Relaxed point defects in Cu2ZnGeS2Se2 (C2)

Each is one defect in a periodic cell, named by the atoms that it adds and removes. Nearby atoms may have rearranged, and its site needn't be the most stable one. Unless it was free, the lattice is the bulk crystal's, which may come from another functional.

One S vacancy (Cu12Ge6S11Se12Zn6, charge -2), loosely relaxed in r2SCAN:
47
Lattice="-3.845 5.4153 7.7488 -3.845 -5.4153 7.7488 7.6516 0 7.729" pbc="T T T"
Ge -0.022 -0.152 3.911
S -1.853 1.252 3.888
Se -0.068 -1.585 5.808
Cu -1.91 2.5 5.809
Zn -2.403 -3.284 6.642
Ge 3.809 -0.067 7.713
Cu -0.031 -0.041 7.693
S -1.945 1.246 7.722
S 1.903 1.208 7.683
Cu -3.6 -5.085 7.804
Cu -2.125 -3.379 9.15
Zn 1.96 -2.884 9.606
Se -0.129 -1.589 9.595
Cu 1.911 2.386 9.632
Se -3.845 4.032 9.604
Se -3.728 -1.427 9.673
Se 3.904 -1.416 9.698
Zn -1.86 2.566 9.684
Se 0.103 3.947 9.676
S -2.031 -4.195 11.436
Cu -0.027 -5.353 11.548
S 1.981 -4.176 11.595
Ge -0.06 -0.145 11.553
Cu -3.916 0.028 11.622
Cu 3.819 0.1 11.585
S -1.9 1.219 11.615
S 1.824 1.201 11.585
S -5.827 1.285 11.765
Cu 1.964 -2.952 13.536
Zn -1.988 -2.882 13.461
Se 0.043 -1.494 13.526
Se 3.815 -1.377 13.521
Cu -1.949 2.465 13.547
Se -0.065 4.006 13.479
Se -3.876 -1.408 13.576
Zn 1.888 2.562 13.552
Se 3.872 4.036 13.621
S 1.867 -4.199 15.454
Cu 0.046 -0.015 15.472
Ge 3.803 -0.036 15.467
S -1.821 1.228 15.465
S 1.926 1.279 15.521
Ge -4.002 0.187 15.562
Zn 1.965 -2.883 17.403
Se -0.032 -1.478 17.42
Cu 1.939 2.449 17.518
Ge 0.023 -0.066 19.358

One S vacancy (Cu12Ge6S11Se12Zn6, charge -1, atomic moments summing to 0.7 μB), loosely relaxed in r2SCAN:
47
Lattice="-3.845 5.4153 7.7488 -3.845 -5.4153 7.7488 7.6516 0 7.729" pbc="T T T"
Ge -0.034 -0.133 3.899
S -1.869 1.254 3.907
Se -0.071 -1.58 5.813
Cu -1.911 2.507 5.825
Zn -2.235 -3.215 6.363
Cu -3.523 -5.055 7.704
Ge 3.828 -0.074 7.725
Cu -0.044 -0.027 7.703
S -1.97 1.242 7.733
S 1.919 1.199 7.7
Ge -3.844 -0.076 7.751
Cu -1.954 -3.438 8.96
Zn 1.953 -2.874 9.631
Se -0.111 -1.568 9.604
Cu 1.933 2.376 9.65
Se -3.824 4.073 9.58
Se -3.664 -1.524 9.654
Se 3.91 -1.425 9.7
Zn -1.879 2.557 9.705
Se 0.098 3.936 9.721
S -2.048 -4.172 11.47
Cu -0.059 -5.34 11.578
S 1.965 -4.174 11.606
Ge -0.063 -0.14 11.571
Cu -3.893 -0.022 11.609
Cu 3.813 0.087 11.598
S -1.91 1.207 11.628
S 1.819 1.208 11.603
S -5.806 1.26 11.723
Cu 1.916 -2.955 13.544
Zn -2.015 -2.858 13.504
Se 0.015 -1.479 13.545
Se 3.78 -1.4 13.517
Se -0.082 3.996 13.505
Se -3.921 -1.355 13.641
Cu -1.96 2.449 13.566
Zn 1.883 2.562 13.575
Se 3.874 4.05 13.614
S 1.889 -4.192 15.463
Cu -0.018 0.024 15.472
S -1.941 1.228 15.487
S 1.935 1.258 15.539
Ge -4.071 0.152 15.662
Zn 1.958 -2.885 17.418
Se -0.032 -1.466 17.41
Cu 1.966 2.482 17.5
Ge 0 -0.067 19.349

One Se vacancy (Cu12Ge6S12Se11Zn6, charge -2), loosely relaxed in r2SCAN:
47
Lattice="-3.845 5.4153 7.7488 -3.845 -5.4153 7.7488 7.6516 0 7.729" pbc="T T T"
Cu -0.012 0.001 0.06
Ge 0.017 -0.137 3.816
S -1.849 1.219 3.831
Zn -1.948 -2.922 5.824
Se 0.045 -1.471 5.807
Cu -1.885 2.433 5.778
S -1.932 -4.175 7.726
Ge -3.826 -0.057 7.739
Ge 3.763 -0.054 7.675
Cu -0.059 0.03 7.722
S -1.98 1.267 7.73
S 1.86 1.305 7.813
Cu -2.017 -2.952 9.635
Zn 1.948 -2.866 9.558
Se 3.928 -1.451 9.646
Se -0.069 -1.474 9.652
Se -3.882 -1.417 9.71
Cu 1.397 2.508 9.717
Zn -1.031 2.635 9.67
Se -3.588 3.864 9.682
S -1.877 1.214 11.536
S -1.983 -4.168 11.576
S 1.93 -4.159 11.555
Ge -0.045 -0.12 11.628
Cu 3.84 0.028 11.571
S 1.847 1.174 11.59
Cu -3.851 0.074 11.694
Cu -0.009 -5.205 11.819
Se -0.094 3.905 13.432
Cu 1.887 -2.988 13.519
Se 3.757 -1.439 13.501
Cu -1.985 2.335 13.486
Zn 1.892 2.504 13.519
Se 3.864 3.951 13.546
Zn -2.057 -2.864 13.57
Se 0 -1.488 13.581
Se -3.924 -1.378 13.634
S 1.872 -4.204 15.441
S -1.974 1.231 15.445
Cu -0.039 0.034 15.514
S 1.928 1.23 15.491
Ge -3.893 -0.248 15.911
Zn 1.791 -2.873 17.361
Se -0.287 -1.51 17.408
Cu 2.029 2.514 17.394
Ge -0.06 -0.105 19.332
S 1.814 1.226 19.294

One Se vacancy (Cu12Ge6S12Se11Zn6, charge -1, atomic moments summing to 0.7 μB), relaxed in r2SCAN:
47
Lattice="-3.845 5.4153 7.7488 -3.845 -5.4153 7.7488 7.6516 0 7.729" pbc="T T T"
Cu 0.006 0.015 0.058
Ge 0.013 -0.139 3.828
S -1.861 1.206 3.833
Zn -1.937 -2.949 5.828
Se 0.031 -1.47 5.815
Cu -1.885 2.443 5.76
S -1.879 -4.221 7.743
Ge -3.832 -0.065 7.739
Ge 3.787 -0.06 7.736
Cu -0.054 0.042 7.729
S -1.974 1.272 7.711
S 1.893 1.278 7.755
Cu -2.003 -2.962 9.622
Zn 1.93 -2.879 9.575
Se -0.069 -1.464 9.65
Zn -1.173 2.62 9.632
Se 3.924 -1.455 9.673
Se -3.865 -1.429 9.7
Cu 1.424 2.513 9.666
Se -3.605 3.873 9.676
S -1.853 1.257 11.549
S -1.979 -4.18 11.559
S 1.938 -4.168 11.567
Ge -0.042 -0.114 11.623
Cu 3.788 0.049 11.59
Cu -3.832 0.093 11.649
S 1.809 1.24 11.57
Cu -0.008 -5.173 11.913
Cu 1.881 -2.99 13.523
Zn -2.012 -2.867 13.525
Se 3.763 -1.448 13.508
Cu -2 2.347 13.524
Zn 1.891 2.531 13.54
Se -0.114 3.934 13.527
Se 3.869 3.958 13.549
Se 0.016 -1.467 13.58
Se -3.899 -1.39 13.572
S 1.858 -4.21 15.448
Cu -0.05 0.051 15.522
S -2.009 1.193 15.464
S 1.926 1.23 15.489
Ge -3.878 -0.325 15.831
Zn 1.797 -2.876 17.377
Se -0.271 -1.506 17.402
Cu 2.031 2.504 17.386
Ge -0.054 -0.11 19.333
S 1.815 1.225 19.29

One Zn vacancy (Cu12Ge6S12Se12Zn5, charge -2), relaxed in r2SCAN:
47
Lattice="-3.845 5.4153 7.7488 -3.845 -5.4153 7.7488 7.6516 0 7.729" pbc="T T T"
S -1.83 1.301 3.806
Ge -0.082 -0.051 3.899
Zn -1.952 -2.896 5.806
Se 0.044 -1.48 5.832
Cu -1.942 2.391 5.771
Ge 3.882 -0.067 7.692
Cu -0.012 0.034 7.742
S -1.963 1.239 7.731
S 1.962 1.213 7.738
S -1.898 -4.182 7.774
Ge -3.814 -0.136 7.814
Cu -2.037 -2.921 9.695
Zn 1.903 -2.877 9.664
Se -3.961 -1.533 9.653
Se -0.086 -1.458 9.661
Se 3.868 -1.439 9.667
Zn -1.931 2.545 9.679
Cu 2.004 2.499 9.663
Se -3.887 3.987 9.674
Se 0.07 3.954 9.679
Cu -3.863 -0.004 11.503
Cu -0.028 -5.379 11.61
S -1.991 -4.204 11.609
S 1.937 -4.18 11.606
Ge -0.015 -0.091 11.618
Cu 3.889 0.101 11.61
S -1.902 1.215 11.61
S 1.862 1.224 11.572
Se -3.904 -1.435 13.509
Se 3.766 -1.426 13.51
Zn 1.934 2.513 13.547
Se -0.061 3.926 13.508
Cu 1.899 -3.024 13.569
Zn -1.933 -2.888 13.554
Se 0.047 -1.448 13.581
Cu -1.947 2.411 13.55
Se 3.873 3.983 13.566
Cu 3.72 -5.319 15.466
S 1.788 -4.138 15.516
Ge -3.871 -0.09 15.476
S -1.974 1.202 15.479
S 1.961 1.215 15.487
Cu -0.023 -0.018 15.595
Se 0.112 -1.547 17.445
Cu 1.884 2.439 17.414
Ge -0.055 -0.143 19.282
S 1.816 1.217 19.342

One Ge vacancy (Cu12Ge5S12Se12Zn6, charge -4), relaxed in r2SCAN:
47
Lattice="-3.845 5.4153 7.7488 -3.845 -5.4153 7.7488 7.6516 0 7.729" pbc="T T T"
Ge -0.024 -0.118 3.877
S -1.889 1.198 3.9
Zn -2.117 -2.832 5.734
Se 0.022 -1.49 5.823
Cu -1.842 2.422 5.845
Cu -3.843 -5.413 7.748
Ge 3.855 -0.092 7.746
Cu -0.015 0.111 7.731
S -1.927 1.228 7.713
S 1.974 1.228 7.741
S -1.907 -4.162 7.754
Se -3.795 -1.39 9.529
Zn -1.87 2.465 9.536
Se -0.078 -1.458 9.646
Cu -2.063 -2.957 9.704
Zn 1.904 -2.869 9.672
Se 3.852 -1.4 9.748
Cu 1.897 2.426 9.698
Se -3.899 3.92 9.681
Se 0.052 3.987 9.715
Cu -3.833 -0.032 11.442
Cu -0.01 -5.363 11.618
S -1.979 -4.215 11.614
S 1.947 -4.193 11.6
Ge -0.03 -0.096 11.611
S -1.877 1.245 11.601
S 1.837 1.221 11.624
Cu 3.783 -0.03 11.768
Zn -1.953 -2.879 13.548
Cu 1.999 -2.94 13.524
Se -3.867 -1.382 13.454
Cu -1.939 2.443 13.542
Se 3.879 3.908 13.549
Se -0.045 3.979 13.52
Se 0.032 -1.471 13.566
Se 3.749 -1.387 13.684
Zn 1.865 2.421 13.719
S 1.859 -4.187 15.452
Ge -3.91 -0.092 15.472
Cu -0.044 0.112 15.502
S -2.014 1.224 15.477
S 1.927 1.154 15.524
Se -0.058 -1.496 17.397
Cu 1.78 2.39 17.366
Zn 2.066 -2.836 17.473
Ge -0.026 -0.126 19.348
S 1.846 1.185 19.32

One Ge vacancy (Cu12Ge5S12Se12Zn6, charge -2, atomic moments summing to 1.6 μB), loosely relaxed in r2SCAN:
47
Lattice="-3.845 5.4153 7.7488 -3.845 -5.4153 7.7488 7.6516 0 7.729" pbc="T T T"
Ge -0.016 -0.121 3.873
S -1.883 1.216 3.874
Zn -2.072 -2.839 5.782
Se 0.036 -1.482 5.824
Cu -1.86 2.42 5.824
S -1.881 1.25 7.694
S -1.908 -4.172 7.77
Ge 3.838 -0.091 7.752
Cu -0.011 0.085 7.751
S 1.958 1.229 7.755
Se -3.8 -1.362 9.498
Zn -1.909 2.464 9.57
Cu -2.103 -2.932 9.723
Zn 1.901 -2.883 9.668
Se -0.077 -1.473 9.656
Se 3.87 -1.431 9.733
Cu 1.906 2.453 9.686
Se -3.906 3.921 9.678
Se 0.035 3.977 9.705
Cu -3.833 -0.028 11.468
Cu 0 -5.377 11.624
S -1.977 -4.213 11.609
S 1.953 -4.191 11.613
Ge -0.01 -0.095 11.602
S -1.876 1.224 11.605
S 1.845 1.23 11.612
Cu 3.805 -0.036 11.741
Cu 1.976 -2.927 13.51
Se -3.887 -1.423 13.477
Cu -1.942 2.431 13.534
Se -0.064 3.978 13.533
Zn -1.935 -2.89 13.551
Se 0.036 -1.451 13.573
Se 3.855 3.916 13.558
Se 3.749 -1.392 13.682
Zn 1.849 2.427 13.704
S 1.846 -4.185 15.448
Cu 3.798 -5.408 15.481
Ge -3.902 -0.08 15.486
Cu -0.019 0.125 15.49
S -2.01 1.213 15.47
S 1.948 1.156 15.512
Zn 2.034 -2.828 17.428
Se -0.061 -1.468 17.392
Cu 1.811 2.357 17.371
S 1.84 1.198 19.333
Ge -0.025 -0.131 19.36

One Ge vacancy (Cu12Ge5S12Se12Zn6, charge -3, atomic moments summing to 0.8 μB), relaxed in r2SCAN:
47
Lattice="-3.845 5.4153 7.7488 -3.845 -5.4153 7.7488 7.6516 0 7.729" pbc="T T T"
Ge -0.021 -0.123 3.875
S -1.878 1.211 3.894
Zn -2.083 -2.839 5.772
Se 0.031 -1.491 5.826
Cu -1.826 2.44 5.846
Cu 7.647 0.001 7.726
Cu -0.009 0.097 7.726
S -1.912 1.225 7.691
S -1.911 -4.168 7.774
Ge 3.844 -0.083 7.758
S 1.967 1.232 7.759
Se -3.792 -1.357 9.474
Zn -1.889 2.458 9.533
Se -0.084 -1.462 9.65
Cu -2.088 -2.941 9.712
Zn 1.892 -2.871 9.667
Se 3.859 -1.422 9.745
Cu 1.898 2.445 9.702
Se -3.9 3.916 9.677
Se 0.04 3.985 9.715
Cu -3.836 -0.029 11.435
Cu -0.003 -5.371 11.629
S -1.982 -4.215 11.614
S 1.944 -4.185 11.606
Ge -0.019 -0.099 11.604
S -1.87 1.236 11.587
S 1.84 1.222 11.621
Cu 3.811 -0.033 11.753
Cu 1.954 -2.956 13.523
Se -3.856 -1.381 13.456
Cu -1.939 2.427 13.53
Se -0.057 3.978 13.538
Zn -1.947 -2.892 13.555
Se 0.027 -1.458 13.574
Se 3.877 3.908 13.553
Se 3.724 -1.416 13.66
Zn 1.862 2.427 13.709
S 1.853 -4.188 15.467
Ge -3.911 -0.091 15.477
Cu -0.039 0.121 15.497
S -2.019 1.219 15.476
S 1.929 1.158 15.515
Se -0.056 -1.481 17.4
Cu 1.797 2.372 17.371
Zn 2.074 -2.813 17.476
S 1.847 1.194 19.331
Ge -0.027 -0.129 19.358

One Ge vacancy (Cu12Ge5S12Se12Zn6, charge -1, atomic moments summing to 0.8 μB), relaxed in r2SCAN:
47
Lattice="-3.845 5.4153 7.7488 -3.845 -5.4153 7.7488 7.6516 0 7.729" pbc="T T T"
Ge -0.013 -0.127 3.875
S -1.877 1.217 3.868
Zn -2.074 -2.838 5.799
Se 0.029 -1.487 5.831
Cu -1.852 2.427 5.823
Cu -0.006 0.08 7.746
S -1.866 1.253 7.685
S -1.908 -4.174 7.779
Ge 3.835 -0.091 7.76
S 1.958 1.23 7.765
Se -3.793 -1.34 9.471
Zn -1.908 2.462 9.573
Cu -2.117 -2.922 9.716
Zn 1.897 -2.886 9.672
Se -0.077 -1.476 9.654
Se 3.87 -1.441 9.743
Cu 1.916 2.464 9.686
Se -3.902 3.917 9.667
Se 0.04 3.973 9.708
Cu -3.833 -0.019 11.471
Cu 0.001 -5.385 11.628
S -1.979 -4.211 11.601
S 1.942 -4.188 11.622
Ge 0 -0.1 11.598
S -1.871 1.217 11.597
S 1.85 1.229 11.608
Cu 3.821 -0.045 11.747
Cu 1.959 -2.934 13.509
Se -3.883 -1.423 13.475
Cu -1.946 2.424 13.525
Se -0.073 3.974 13.538
Zn -1.935 -2.899 13.555
Se 0.036 -1.447 13.578
Se 3.855 3.913 13.564
Se 3.728 -1.397 13.693
Zn 1.845 2.433 13.688
S 1.843 -4.186 15.447
Cu 3.796 -5.406 15.475
Ge -3.903 -0.082 15.489
Cu -0.012 0.126 15.475
S -2.01 1.213 15.468
S 1.938 1.174 15.512
Zn 2.039 -2.82 17.423
Se -0.053 -1.458 17.388
Cu 1.818 2.357 17.383
S 1.836 1.196 19.337
Ge -0.038 -0.137 19.367

One interstitial S atom (Cu12Ge6S13Se12Zn6, charge -2), loosely relaxed in r2SCAN:
49
Lattice="-3.845 5.4153 7.7488 -3.845 -5.4153 7.7488 7.6516 0 7.729" pbc="T T T"
Ge 0.026 0.474 2.942
S -0.003 -1.649 3.689
S -1.968 1.36 3.971
Zn -1.789 -2.916 5.896
Cu -2.011 2.536 5.889
Se 0.158 -1.584 6.106
S -1.882 1.105 7.639
Ge -3.784 -0.156 7.699
Ge 3.847 -0.102 7.745
Cu 0.112 0.102 7.749
S 2.014 1.278 7.774
S -1.845 -4.195 7.851
Cu -3.856 -5.163 8.255
Se -4.011 3.417 8.944
Zn -1.971 2.429 9.623
Cu -1.799 -2.862 9.726
Zn 1.947 -2.887 9.728
Se -3.779 -1.456 9.701
Se 3.941 -1.477 9.707
Se 0.047 -1.377 9.661
Cu 1.837 2.414 9.721
Se -0.03 3.918 9.757
S 1.963 -4.211 11.634
Cu -3.842 0.038 11.629
Cu 3.847 0.035 11.63
S 1.883 1.201 11.618
Cu 0.002 -5.384 11.665
S -1.814 -4.063 11.671
Ge 0.01 -0.102 11.652
S -1.84 1.201 11.663
Cu 1.938 -2.987 13.536
Se 3.854 -1.539 13.492
Zn 1.964 2.541 13.545
Zn -1.931 -2.86 13.569
Se 0.065 -1.488 13.571
Se -3.9 -1.429 13.587
Se -0.052 3.92 13.554
Se 3.828 4.093 13.628
Cu -1.873 2.297 13.669
S 1.896 1.006 15.306
S 1.813 -4.14 15.486
Cu -0.056 -0.084 15.505
Ge -3.857 -0.11 15.568
S -1.946 1.136 15.593
Cu 1.675 2.122 17.245
Se -0.14 -1.47 17.418
Zn 1.813 -2.853 17.498
S 1.845 1.221 19.322
Ge -0.007 -0.114 19.367

One interstitial S atom (Cu12Ge6S13Se12Zn6, charge -1, atomic moments summing to 0.8 μB), loosely relaxed in r2SCAN:
49
Lattice="-3.845 5.4153 7.7488 -3.845 -5.4153 7.7488 7.6516 0 7.729" pbc="T T T"
Cu -0.019 0.206 0.543
Ge 0.015 0.376 3.019
S 0.006 -1.668 3.844
S -1.914 1.378 3.903
Cu -1.986 2.535 5.845
Zn -1.843 -2.934 5.915
Se 0.145 -1.637 6.181
S -1.871 1.11 7.605
Ge -3.781 -0.145 7.679
Ge 3.857 -0.104 7.743
Cu 0.127 0.104 7.792
S 2.028 1.278 7.756
S -1.857 -4.212 7.864
Se -4.003 3.413 8.996
Zn -1.933 2.405 9.584
Cu -1.864 -2.87 9.717
Zn 1.929 -2.887 9.729
Se 3.929 -1.474 9.701
Se -3.784 -1.419 9.694
Se 0.017 -1.394 9.672
Cu 1.832 2.401 9.709
Se -0.025 3.912 9.748
Cu -0.018 -5.386 11.639
S 1.949 -4.205 11.641
S -1.877 -4.092 11.636
Cu -3.83 0.081 11.625
Cu 3.888 0.051 11.595
S 1.905 1.203 11.616
Ge 0.025 -0.096 11.652
S -1.819 1.219 11.652
Cu 1.943 -2.978 13.542
Se 3.847 -1.515 13.471
Zn 1.964 2.564 13.538
Se -0.057 3.936 13.544
Zn -1.955 -2.857 13.554
Se 0.054 -1.502 13.558
Se -3.897 -1.405 13.568
Se 3.857 4.092 13.626
Cu -1.843 2.285 13.685
S 1.908 1.034 15.306
S 1.836 -4.133 15.494
Cu -0.04 -0.082 15.485
Ge -3.85 -0.117 15.566
S -1.944 1.125 15.605
Cu 1.662 2.132 17.248
Zn 1.815 -2.789 17.45
Se -0.157 -1.457 17.418
S 1.831 1.226 19.332
Ge -0.02 -0.102 19.364

One interstitial Se atom (Cu12Ge6S12Se13Zn6, charge -2), loosely relaxed in r2SCAN:
49
Lattice="-3.845 5.4153 7.7488 -3.845 -5.4153 7.7488 7.6516 0 7.729" pbc="T T T"
Ge -0.05 -0.031 3.847
Cu 3.588 -0.041 3.848
Zn -1.75 -2.724 5.788
Cu -1.995 2.356 5.831
Se 0.156 -1.235 5.892
S -1.836 -4.117 7.659
Ge 3.81 -0.11 7.682
S 1.987 1.269 7.693
Cu 0.006 0.2 7.802
S -2.023 1.223 7.794
Se -3.758 4.228 9.528
Cu -1.932 -2.952 9.604
Se -3.845 -1.518 9.629
Se 3.839 -1.477 9.61
Se -0.122 -1.354 9.607
Zn 1.749 -2.888 9.727
Cu 1.797 2.354 9.661
Zn -2.021 2.532 9.726
Se -0.009 3.917 9.702
S -5.068 1.807 11.52
S -2.056 -4.107 11.552
S 1.491 -4.078 11.632
Cu -3.967 -0.128 11.619
Ge -0.039 -0.075 11.607
Cu 3.79 -0.024 11.571
S -1.905 1.191 11.639
S 1.843 1.183 11.584
S 5.713 1.236 11.564
Zn -1.9 -2.867 13.515
Cu 1.714 -2.869 13.541
Se 3.769 -1.466 13.533
Se -0.115 3.908 13.504
Se -3.918 -1.518 13.59
Se -0.049 -1.314 13.623
Cu -2.007 2.427 13.559
Zn 1.832 2.45 13.555
Se 3.758 3.801 13.636
S 1.851 -4.242 15.321
Ge -3.879 -0.11 15.503
Ge 3.762 -0.086 15.461
S -2.046 1.243 15.5
S 1.88 1.219 15.539
Cu -0.097 0.071 15.632
Zn 1.786 -2.968 17.238
Cu 2.062 2.695 17.209
Se -0.172 -1.614 17.322
Ge 1.073 -0.774 19.333
Se 0.09 1.405 19.347
Cu 0.032 0.138 22.985

One interstitial Se atom (Cu12Ge6S12Se13Zn6, charge -1, atomic moments summing to 0.8 μB), loosely relaxed in r2SCAN:
49
Lattice="-3.845 5.4153 7.7488 -3.845 -5.4153 7.7488 7.6516 0 7.729" pbc="T T T"
Cu 3.597 -0.07 3.843
Ge -0.025 -0.039 3.849
Zn -1.747 -2.713 5.82
Cu -1.972 2.321 5.822
Se 0.171 -1.242 5.895
S -1.836 -4.125 7.672
Ge 3.819 -0.114 7.67
S 2.015 1.293 7.701
Cu 0.028 0.218 7.785
S -2.014 1.23 7.802
Se -3.745 4.205 9.536
Cu -1.926 -2.949 9.613
Se -3.851 -1.53 9.637
Se 3.831 -1.473 9.603
Se -0.136 -1.336 9.594
Zn 1.733 -2.863 9.688
Cu 1.848 2.371 9.67
Se 0.021 3.907 9.698
Zn -2.002 2.517 9.753
S -5.109 1.808 11.527
S -2.038 -4.11 11.555
S 1.442 -4.033 11.625
Cu -4.13 -0.171 11.61
Ge -0.071 -0.085 11.606
Cu 3.775 -0.038 11.579
S -1.968 1.152 11.65
S 1.824 1.174 11.576
S 5.724 1.204 11.564
Zn -1.894 -2.859 13.508
Cu -1.998 2.409 13.547
Zn 1.853 2.455 13.516
Se -0.1 3.892 13.497
Cu 1.715 -2.854 13.567
Se -3.932 -1.533 13.595
Se 3.767 -1.453 13.565
Se -0.05 -1.305 13.63
Se 3.824 3.81 13.574
S 1.868 -4.263 15.311
Ge -3.873 -0.108 15.502
Ge 3.772 -0.064 15.48
S -2.03 1.23 15.503
S 1.903 1.255 15.52
Cu -0.055 0.076 15.64
Zn 1.837 -3.029 17.248
Cu 2.058 2.706 17.218
Se -0.093 -1.609 17.343
Ge 0.975 -0.653 19.318
Se -0.037 1.45 19.365
Cu 0.052 0.105 22.975

One interstitial Ge atom (Cu12Ge7S12Se12Zn6, charge +2), relaxed in r2SCAN:
49
Lattice="-3.845 5.4153 7.7488 -3.845 -5.4153 7.7488 7.6516 0 7.729" pbc="T T T"
Ge 0.159 -0.006 3.896
S -1.84 1.266 3.866
Cu -1.948 2.428 5.796
Se 0.115 -1.423 5.871
Zn -1.889 -2.965 5.986
Ge 3.818 -0.028 7.627
Cu -0.002 0.08 7.749
S -1.972 1.231 7.721
S 1.956 1.26 7.726
S -1.868 -4.237 7.84
Ge -3.835 -0.065 7.806
Se 3.744 -1.482 9.545
Se -0.06 -1.409 9.64
Cu 1.887 2.437 9.645
Se -3.805 4.007 9.64
Zn 1.76 -2.987 9.667
Cu -1.91 -2.934 9.694
Se -3.797 -1.467 9.72
Zn -1.877 2.479 9.686
Se 0.046 3.952 9.709
Ge 5.523 -1.533 11.483
Cu 0.027 -5.378 11.597
S 1.97 -4.184 11.627
S -1.865 -4.122 11.606
Ge -0.025 -0.097 11.619
Cu -3.803 0.007 11.633
Cu 3.693 0.047 11.605
S -1.875 1.228 11.638
S 1.812 1.263 11.582
Cu 1.8 -3.019 13.542
Se -3.915 -1.471 13.528
Zn 1.898 2.562 13.525
Se -0.077 3.964 13.487
Zn -1.92 -2.829 13.565
Se 3.703 -1.497 13.619
Se 0.044 -1.423 13.582
Cu -1.947 2.423 13.559
Se 3.873 3.961 13.554
Cu 3.797 -5.378 15.438
S 1.932 1.221 15.44
S 1.861 -4.196 15.462
Ge -3.846 -0.146 15.491
Cu -0.04 0.059 15.488
S -2.007 1.2 15.462
Cu 1.883 2.365 17.338
Zn 1.858 -2.854 17.38
Se -0.1 -1.445 17.368
Ge -0.056 -0.136 19.335
S 1.869 1.144 19.358

One interstitial Ge atom (Cu12Ge7S12Se12Zn6, charge +1, atomic moments summing to 0.8 μB), relaxed in r2SCAN:
49
Lattice="-3.845 5.4153 7.7488 -3.845 -5.4153 7.7488 7.6516 0 7.729" pbc="T T T"
Ge 0.331 0.165 3.866
Cu -1.974 2.413 5.806
Se 0.057 -1.46 5.857
Zn -1.903 -2.998 5.974
Ge 3.798 -0.06 7.639
Cu -0.001 0.074 7.69
S -1.983 1.2 7.72
S 1.954 1.258 7.71
Ge -3.848 -0.094 7.803
S -1.897 -4.255 7.854
Se 3.75 -1.495 9.557
Se -0.036 -1.371 9.613
Cu 1.882 2.433 9.633
Se -3.838 3.956 9.605
Zn 1.76 -2.982 9.669
Cu -1.881 -2.903 9.674
Se -3.815 -1.504 9.719
Zn -1.931 2.463 9.679
Se 0.019 3.923 9.702
Ge 5.656 -1.382 11.503
S 2.017 -4.189 11.624
S -1.57 -3.977 11.622
Ge -0.047 -0.089 11.609
Cu -3.824 -0.026 11.631
Cu 3.614 0.015 11.599
S -1.909 1.208 11.634
S 1.775 1.276 11.578
S 5.625 1.268 11.595
Cu 1.8 -3.017 13.542
Se -3.916 -1.504 13.535
Zn 1.891 2.546 13.538
Se -0.1 3.932 13.496
Zn -1.861 -2.789 13.58
Se 3.713 -1.509 13.611
Se 0.08 -1.368 13.601
Cu -1.994 2.409 13.552
Se 3.853 3.964 13.56
Cu 3.763 -5.388 15.454
S 1.829 -4.204 15.458
Ge -3.872 -0.159 15.496
Cu -0.043 0.095 15.51
S -2.033 1.19 15.467
S 1.939 1.224 15.461
Zn 1.82 -2.891 17.403
Se -0.11 -1.437 17.357
Cu 1.882 2.358 17.38
Ge -0.022 -0.145 19.335
Cu -3.721 -0.023 19.354
S 1.874 1.138 19.367

S in place of one Cu atom (Cu11Ge6S13Se12Zn6, charge +1), relaxed in r2SCAN:
48
Lattice="-3.845 5.4153 7.7488 -3.845 -5.4153 7.7488 7.6516 0 7.729" pbc="T T T"
S -1.918 1.234 3.885
Ge -0.048 -0.035 4.02
Zn -1.981 -2.921 5.762
Cu -1.997 2.493 5.763
Se 0.02 -1.515 5.874
Ge 3.691 -0.135 7.697
Cu -0.09 0.04 7.732
S -2.016 1.227 7.66
S 1.859 1.21 7.737
S -1.598 -4.073 7.878
S -3.577 -5.058 8.369
Zn -1.841 2.437 9.618
Zn 1.897 -2.905 9.659
Se -3.826 -1.475 9.682
Se 3.857 -1.457 9.674
Se -0.032 -1.416 9.658
Cu 1.886 2.411 9.653
Se 0.045 3.946 9.706
Cu -1.902 -2.877 9.846
Se -3.877 3.991 9.75
Cu -0.023 -5.385 11.62
S 1.934 -4.204 11.576
Ge -0.005 -0.077 11.607
Cu -3.858 0.049 11.571
Cu 3.802 0.011 11.615
S -1.895 1.228 11.597
S 1.863 1.215 11.578
S -1.982 -4.218 11.651
Cu 1.842 -3.023 13.516
Se -3.911 -1.454 13.488
Se 0.023 -1.453 13.538
Se 3.726 -1.497 13.511
Cu -1.945 2.41 13.537
Zn 1.924 2.564 13.473
Se -0.099 3.932 13.499
Se 3.836 4.005 13.451
Zn -1.941 -2.881 13.568
S 1.621 -4.187 15.429
Cu 0.037 0.053 15.434
S -1.929 1.207 15.448
S 1.97 1.255 15.432
Ge -3.715 -0.184 15.469
Ge 3.79 -0.119 15.456
Se -0.096 -1.459 17.296
Zn 1.846 -2.917 17.386
Cu 1.82 2.396 17.36
Ge -0.063 -0.135 19.259
S 1.835 1.215 19.292

S in place of one Zn atom (Cu12Ge6S13Se12Zn5, charge +1, atomic moments summing to 0.8 μB), loosely relaxed in r2SCAN:
48
Lattice="-3.845 5.4153 7.7488 -3.845 -5.4153 7.7488 7.6516 0 7.729" pbc="T T T"
Ge 0.112 -0.215 3.952
S -1.848 1.101 4.107
Zn -1.958 -2.905 5.845
Se 0.067 -1.527 5.909
Cu -1.934 2.517 5.891
Ge 3.808 -0.089 7.642
Cu 0.004 0.072 7.744
S -1.977 1.205 7.725
S 1.954 1.253 7.741
S -1.914 -4.192 7.792
Se -0.068 -1.437 9.638
Se 3.885 -1.396 9.649
Cu -1.964 -2.917 9.685
Zn 1.914 -2.839 9.652
Zn -1.923 2.538 9.653
Cu 1.999 2.535 9.663
Se 0.053 3.949 9.695
Se -3.886 3.982 9.664
Se -3.784 -1.383 9.781
Cu -0.048 -5.366 11.579
S -1.989 -4.175 11.61
S 1.903 -4.173 11.556
Ge -0.033 -0.08 11.586
Cu 3.763 0.029 11.614
Cu -3.888 0.118 11.635
S -1.903 1.238 11.595
S 1.821 1.255 11.556
Cu 1.848 -2.925 13.415
Se -3.898 -1.408 13.536
Se 3.753 -1.428 13.534
Zn 1.87 2.554 13.501
Se -0.123 3.937 13.465
Se 3.843 3.971 13.487
Zn -1.938 -2.867 13.564
Se 0.015 -1.404 13.557
Cu -1.94 2.362 13.553
S 1.821 -4.26 15.207
Cu 3.767 -5.394 15.426
Ge -3.877 -0.084 15.513
Ge 3.762 -0.064 15.498
Cu -0.017 0.09 15.501
S -2.002 1.219 15.492
S 1.939 1.303 15.481
Se -0.011 -1.397 17.355
Cu 1.875 2.475 17.424
S 2.269 -3.47 17.732
Ge -0.069 -0.062 19.278
S 1.797 1.273 19.342
